Relaxed structures from a DFT study of these cases:
- interstitial O in WC (P-6m2)
- a neutral C vacancy in WC (P-6m2)
- O trapped at a vacancy of C in WC (P-6m2)
- a neutral W vacancy in WC (P-6m2)
- O trapped at a vacancy of W in WC (P-6m2)
- O migration by the interstitial mechanism in WC (P-6m2)

They can include metastable forms, forms that only their symmetry keeps from distorting, and reference structures, such as a clean host or a free molecule. Many lattices were held, and may come from another functional. Learned potentials proposed many of the starting structures, and made any amorphous part.

A supercell (64 C, 1 O and 64 W atoms), relaxed in r2SCAN:
129
Lattice="0 0 11.3592 11.6671 0 0 -5.8336 10.104 0" pbc="T T T"
W 5.858 0.001 -0.001
W 8.728 0.001 -0.001
O 1.459 0.841 -0.001
W 4.382 2.529 -0.001
W 7.292 2.53 -0.001
W 10.202 2.529 -0.001
W 1.459 2.7 -0.001
W 5.837 5.049 -0.001
W 8.747 5.049 -0.001
W -0.013 5.07 -0.001
W 2.931 5.071 -0.001
W -1.448 7.555 -0.001
W 1.459 7.577 -0.001
W 4.365 7.555 -0.001
W 7.292 7.569 -0.001
W -2.766 10.016 -0.001
W 5.682 10.015 -0.001
C 5.842 1.687 1.423
C 8.742 1.687 1.423
C -1.466 4.215 1.423
C 4.382 4.215 1.423
C 7.292 4.209 1.421
C 1.458 4.252 1.437
C -2.916 6.726 1.423
C 0.001 6.737 1.425
C 2.916 6.736 1.426
C 5.832 6.726 1.423
C -1.422 9.24 1.437
C 4.338 9.24 1.438
C 1.458 9.259 1.425
C -0.081 1.73 1.478
C 2.998 1.731 1.479
C -4.375 9.167 1.479
W 1.459 2.528 2.833
W 7.293 2.526 2.841
W -0.003 5.058 2.845
W 2.92 5.058 2.845
W 5.835 5.051 2.841
W 8.75 5.05 2.841
W -1.454 7.571 2.846
W 1.459 7.577 2.844
W 4.372 7.571 2.845
W -2.914 10.102 2.832
W 0.008 10.103 2.846
W 2.91 10.102 2.845
W 5.831 10.101 2.833
W 4.395 2.537 2.85
W 10.191 2.536 2.851
W 7.292 7.555 2.85
C 0.002 1.682 4.257
C 2.915 1.682 4.257
C 5.838 1.681 4.267
C 8.746 1.681 4.267
C -1.458 4.214 4.267
C 1.459 4.212 4.261
C 4.375 4.215 4.267
C 7.292 4.209 4.262
C -2.912 6.733 4.267
C 0.001 6.736 4.261
C 2.916 6.736 4.261
C 5.829 6.733 4.267
C -4.375 9.263 4.257
C -1.456 9.26 4.26
C 1.458 9.26 4.261
C 4.373 9.26 4.261
W 0.001 -0.001 5.679
W 2.916 0 5.679
W -1.457 2.525 5.679
W 1.459 2.524 5.679
W 4.376 2.525 5.679
W 7.293 2.524 5.679
W -2.915 5.051 5.679
W 0.002 5.052 5.679
W 2.916 5.051 5.679
W 5.834 5.051 5.679
W -4.375 7.577 5.679
W -1.457 7.578 5.679
W 1.459 7.577 5.679
W 4.375 7.578 5.679
W 0 10.102 5.679
W 2.917 10.101 5.679
C 0.002 1.682 7.101
C 2.915 1.682 7.101
C 5.838 1.681 7.091
C 8.746 1.681 7.091
C -1.458 4.214 7.091
C 1.459 4.212 7.097
C 4.375 4.215 7.091
C 7.292 4.209 7.096
C -2.912 6.733 7.091
C 0.001 6.736 7.097
C 2.916 6.736 7.097
C 5.829 6.733 7.091
C -4.375 9.263 7.101
C -1.456 9.26 7.098
C 1.458 9.26 7.097
C 4.373 9.26 7.098
W 1.459 2.528 8.525
W 4.395 2.537 8.508
W 7.293 2.526 8.517
W 10.19 2.536 8.507
W -0.003 5.058 8.513
W 2.92 5.058 8.513
W 5.835 5.051 8.517
W 8.75 5.05 8.517
W -1.454 7.571 8.512
W 1.459 7.577 8.514
W 4.372 7.571 8.513
W 7.292 7.555 8.508
W -2.914 10.102 8.526
W 0.008 10.103 8.512
W 2.91 10.102 8.513
W 5.831 10.101 8.525
C -0.081 1.73 9.88
C 2.998 1.731 9.879
C 5.842 1.687 9.935
C 8.742 1.687 9.935
C -1.466 4.215 9.935
C 4.382 4.215 9.935
C 7.292 4.209 9.937
C 1.458 4.252 9.921
C -2.916 6.726 9.935
C 0.001 6.737 9.933
C 2.916 6.736 9.932
C 5.832 6.726 9.935
C -4.376 9.167 9.879
C -1.422 9.24 9.921
C 4.338 9.24 9.921
C 1.458 9.259 9.933

A supercell (63 C, 1 O and 64 W atoms), relaxed in r2SCAN:
128
Lattice="0 0 11.3592 11.6671 0 0 -5.8336 10.104 0" pbc="T T T"
W 2.913 0.001 0
W 5.834 0 0.001
W 8.755 0.001 0
W 4.377 2.526 0
W 7.291 2.526 0
W 0 5.046 0
W 2.919 5.051 0
W 5.834 5.051 0.001
W 8.748 5.051 0
W -1.459 7.576 0
W 1.46 7.576 0.001
W 4.377 7.575 0
W 7.291 7.575 0
O 0 1.683 1.419
C 2.905 1.689 1.42
C 5.834 1.687 1.42
C 8.761 1.69 1.42
C -1.459 4.196 1.42
C 1.458 4.196 1.42
C 4.376 4.21 1.42
C 7.29 4.21 1.42
C -2.92 6.733 1.42
C 0 6.731 1.42
C 2.92 6.733 1.42
C 5.833 6.733 1.42
C -4.387 9.268 1.42
C -1.462 9.263 1.42
C 1.461 9.263 1.42
C 4.386 9.268 1.42
W 2.913 0.001 2.84
W 5.834 0 2.84
W 8.755 0.001 2.84
W 4.377 2.526 2.84
W 7.291 2.526 2.84
W 0 5.046 2.84
W 2.919 5.051 2.84
W 5.834 5.051 2.839
W 8.748 5.051 2.84
W -1.459 7.576 2.84
W 1.46 7.576 2.84
W 4.376 7.574 2.84
W 7.291 7.575 2.84
W 1.479 2.536 2.865
W 10.189 2.536 2.865
W 5.834 10.08 2.866
C 0 1.683 4.245
C 2.919 1.691 4.255
C 5.833 1.684 4.259
C 8.748 1.691 4.255
C -1.466 4.207 4.255
C 1.466 4.207 4.255
C 4.376 4.21 4.26
C 7.29 4.21 4.26
C -2.918 6.734 4.259
C 0 6.731 4.259
C 2.918 6.734 4.259
C 5.833 6.733 4.26
C -4.381 9.255 4.256
C -1.462 9.263 4.259
C 1.461 9.263 4.259
C 4.381 9.255 4.256
W 2.915 0 5.681
W 5.834 -0.001 5.679
W 8.753 0 5.681
W -1.459 2.525 5.682
W 1.46 2.525 5.683
W 4.377 2.526 5.681
W 7.291 2.526 5.68
W 0 5.048 5.681
W 2.919 5.051 5.68
W 5.834 5.051 5.68
W 8.749 5.051 5.68
W -1.459 7.576 5.679
W 1.459 7.576 5.679
W 4.376 7.575 5.68
W 7.292 7.575 5.681
W -5.833 10.102 5.683
C -0.001 1.683 7.1
C 2.917 1.683 7.1
C 5.833 1.683 7.1
C 8.75 1.683 7.099
C -1.459 4.209 7.1
C 1.458 4.209 7.099
C 4.375 4.209 7.1
C 7.291 4.209 7.1
C -2.917 6.735 7.1
C 0 6.733 7.1
C 2.916 6.735 7.1
C 5.833 6.734 7.1
C -4.375 9.261 7.1
C -1.461 9.262 7.1
C 1.46 9.262 7.1
C 4.375 9.261 7.099
W 2.915 0 8.518
W 5.834 -0.001 8.52
W 8.752 0 8.518
W 1.46 2.525 8.517
W 4.377 2.526 8.519
W 7.291 2.526 8.519
W 10.208 2.525 8.517
W 0 5.048 8.518
W 2.919 5.051 8.519
W 5.834 5.051 8.519
W 8.749 5.051 8.519
W -1.459 7.576 8.52
W 1.459 7.576 8.52
W 4.376 7.575 8.519
W 7.292 7.575 8.519
W -5.833 10.102 8.517
C 2.919 1.691 9.944
C 5.833 1.684 9.94
C 8.748 1.691 9.943
C -1.467 4.206 9.944
C 1.466 4.207 9.944
C 4.376 4.21 9.94
C 7.291 4.21 9.939
C -2.918 6.734 9.94
C 0 6.731 9.94
C 2.918 6.734 9.94
C 5.833 6.733 9.939
C -4.382 9.255 9.944
C -1.462 9.263 9.941
C 1.461 9.263 9.94
C 4.381 9.255 9.943
C 0 1.683 9.955
W 1.478 2.536 11.334
W 10.189 2.536 11.334
W 5.834 10.08 11.334

A supercell (64 C, 1 O and 63 W atoms), relaxed in r2SCAN:
128
Lattice="0 0 11.3592 11.6671 0 0 -5.8336 10.104 0" pbc="T T T"
W 5.832 0.002 -0.001
W -4.358 7.607 0.003
W -1.461 7.576 0
W 1.46 7.576 0
W 4.357 7.61 0.002
O -0.006 0.732 0.657
C 2.902 1.68 1.396
C 5.832 1.685 1.418
C 8.763 1.68 1.398
C -0.001 1.871 1.414
C -1.468 4.214 1.408
C 1.465 4.216 1.409
C 4.373 4.207 1.415
C 7.292 4.207 1.415
C -2.918 6.726 1.418
C -0.001 6.732 1.42
C 2.916 6.726 1.417
C 5.833 6.733 1.403
C -1.459 9.264 1.412
C 1.456 9.265 1.412
C -4.245 9.163 1.504
C 4.241 9.164 1.506
W 5.832 0 2.836
W 1.474 2.534 2.848
W 4.373 2.524 2.836
W 7.29 2.525 2.835
W 10.191 2.535 2.848
W -0.001 5.047 2.838
W 2.917 5.048 2.837
W 5.832 5.043 2.837
W 8.748 5.048 2.837
W -1.452 7.572 2.84
W 1.451 7.573 2.84
W 4.364 7.561 2.845
W 7.3 7.558 2.845
W -2.918 10.095 2.836
W 2.915 10.096 2.837
W 5.831 10.067 2.787
C -0.002 1.663 4.242
C -4.396 9.261 4.243
C 4.392 9.261 4.243
C 2.912 1.688 4.262
C 5.831 1.684 4.253
C 8.75 1.689 4.262
C -1.459 4.212 4.259
C 1.456 4.212 4.26
C 4.375 4.207 4.256
C 7.289 4.208 4.256
C -2.916 6.733 4.262
C -0.001 6.732 4.256
C 2.914 6.733 4.262
C 5.832 6.729 4.278
C -1.462 9.261 4.26
C 1.458 9.261 4.261
W 2.909 0 5.682
W 5.832 -0.001 5.679
W 8.755 0.001 5.682
W 1.455 2.52 5.677
W 4.372 2.523 5.677
W 7.292 2.523 5.677
W 10.209 2.521 5.677
W -2.917 5.052 5.679
W -0.001 5.053 5.679
W 2.915 5.052 5.679
W 5.832 5.05 5.679
W -1.461 7.578 5.678
W 1.459 7.578 5.678
W 4.378 7.578 5.684
W 7.287 7.578 5.684
W 5.832 10.099 5.689
C -0.001 1.674 7.104
C 2.915 1.68 7.083
C 5.832 1.684 7.099
C 8.747 1.681 7.084
C -1.459 4.215 7.093
C 1.456 4.215 7.093
C 4.376 4.209 7.1
C 7.288 4.209 7.099
C -2.918 6.738 7.098
C -0.001 6.738 7.099
C 2.915 6.739 7.098
C 5.832 6.734 7.088
C -4.384 9.268 7.112
C -1.46 9.259 7.096
C 1.457 9.26 7.096
C 4.381 9.268 7.112
W 5.833 -0.001 8.52
W -1.459 2.543 8.508
W 1.457 2.543 8.508
W 4.376 2.525 8.517
W 7.288 2.525 8.517
W -0.001 5.061 8.516
W 2.921 5.055 8.517
W 5.832 5.052 8.518
W 8.745 5.055 8.518
W -4.372 7.581 8.524
W -1.456 7.575 8.518
W 1.454 7.575 8.519
W 4.368 7.581 8.523
W -2.916 10.092 8.522
W 2.914 10.092 8.521
W -0.002 0.005 8.604
C 0 1.814 9.833
C 2.912 1.674 9.944
C 5.833 1.682 9.935
C 8.753 1.674 9.943
C -1.47 4.218 9.94
C 1.469 4.219 9.939
C 4.375 4.21 9.936
C 7.291 4.209 9.936
C -2.923 6.737 9.943
C -0.001 6.738 9.941
C 2.922 6.737 9.944
C -4.304 9.22 9.894
C 4.3 9.22 9.895
C -1.463 9.266 9.946
C 1.46 9.266 9.947
C 5.832 6.748 9.954
W -1.443 2.556 11.335
W 1.441 2.558 11.334
W 4.373 2.525 11.353
W 7.291 2.525 11.353
W -2.919 5.056 11.356
W 0 5.059 11.355
W 2.918 5.057 11.356
W 5.832 5.053 11.356
W -2.928 10.073 11.354
W 2.926 10.074 11.354

A supercell (64 C, 1 O and 63 W atoms), relaxed in r2SCAN:
128
Lattice="0 0 11.3592 11.6671 0 0 -5.8336 10.104 0" pbc="T T T"
W 5.833 0 0.005
W 4.366 2.522 0.005
W 7.298 2.523 0.005
W 5.832 5.033 0.008
W 0 5.059 0.002
W 2.919 5.053 0.003
W 8.747 5.054 0.003
W -1.464 7.583 0.005
W 1.464 7.584 0.005
W 4.374 7.565 0.023
W 7.293 7.566 0.023
W -2.95 10.099 0.037
W 2.948 10.099 0.037
C 2.894 1.682 1.414
C 5.832 1.69 1.423
C 8.77 1.682 1.414
C -1.46 4.204 1.415
C 1.459 4.204 1.416
C 4.371 4.207 1.426
C 7.294 4.206 1.425
C -2.917 6.732 1.422
C 0 6.741 1.42
C 2.916 6.732 1.423
C 5.832 6.725 1.421
C -1.457 9.269 1.422
C 1.455 9.269 1.422
O -0.001 1.738 1.486
C -4.332 9.239 1.484
C 4.33 9.239 1.483
W 5.833 0.003 2.846
W 4.374 2.528 2.845
W 7.292 2.527 2.845
W 5.833 5.047 2.844
W -2.918 5.053 2.844
W 0 5.059 2.841
W 2.917 5.053 2.844
W -4.369 7.585 2.843
W -1.454 7.579 2.845
W 1.454 7.58 2.845
W 4.368 7.584 2.843
W -2.914 10.1 2.846
W 2.914 10.099 2.846
W 5.834 10.09 2.791
W -1.466 2.544 2.859
W 1.465 2.545 2.859
C -0.001 1.69 4.239
C -4.387 9.265 4.247
C 4.386 9.265 4.247
C 2.914 1.698 4.261
C 5.833 1.69 4.264
C 8.752 1.699 4.261
C -1.465 4.217 4.256
C 1.464 4.217 4.256
C 4.376 4.211 4.263
C 7.29 4.21 4.263
C -2.917 6.741 4.265
C 0 6.74 4.266
C 2.916 6.741 4.265
C 5.833 6.74 4.271
C -1.46 9.265 4.268
C 1.46 9.265 4.269
W 0 0.01 5.659
W 2.911 0.006 5.683
W 5.833 0.002 5.687
W 8.755 0.006 5.683
W -1.462 2.536 5.673
W 1.461 2.535 5.673
W 4.375 2.526 5.684
W 7.291 2.527 5.685
W -2.92 5.056 5.683
W 0 5.06 5.684
W 2.92 5.056 5.683
W 5.833 5.051 5.681
W -1.461 7.584 5.685
W 1.461 7.585 5.685
W 4.38 7.581 5.676
W 7.287 7.58 5.676
C -0.001 1.699 7.08
C 2.916 1.681 7.103
C 5.833 1.681 7.108
C 8.749 1.682 7.104
C -1.459 4.219 7.098
C 1.458 4.219 7.098
C 4.374 4.205 7.103
C 7.292 4.205 7.102
C -2.924 6.74 7.109
C 0 6.747 7.106
C 2.924 6.74 7.109
C 5.833 6.729 7.1
C -4.381 9.272 7.096
C -1.466 9.271 7.113
C 1.465 9.272 7.113
C 4.38 9.272 7.097
W 2.889 0.004 8.522
W 5.833 0.002 8.528
W 8.777 0.004 8.523
W 0 0.072 8.47
W -1.456 2.549 8.518
W 1.456 2.549 8.518
W 4.373 2.522 8.525
W 7.293 2.522 8.524
W 5.833 5.035 8.518
W 0 5.069 8.522
W 2.92 5.055 8.521
W 8.747 5.055 8.522
W -1.465 7.587 8.527
W 1.465 7.587 8.527
W 4.375 7.557 8.51
W 7.292 7.557 8.509
C 5.832 1.681 9.946
C 0 1.778 9.88
C -1.47 4.22 9.95
C 1.469 4.221 9.948
C 4.374 4.2 9.942
C 7.291 4.2 9.943
C -2.926 6.74 9.949
C 0 6.748 9.946
C 2.926 6.741 9.949
C 5.833 6.664 9.931
C 2.898 1.683 9.96
C 8.767 1.683 9.959
C -4.458 9.234 9.961
C 4.457 9.237 9.964
C -1.482 9.275 9.953
C 1.48 9.276 9.954
C 5.834 9.054 10.378
W -1.447 2.532 11.332
W 1.448 2.531 11.331
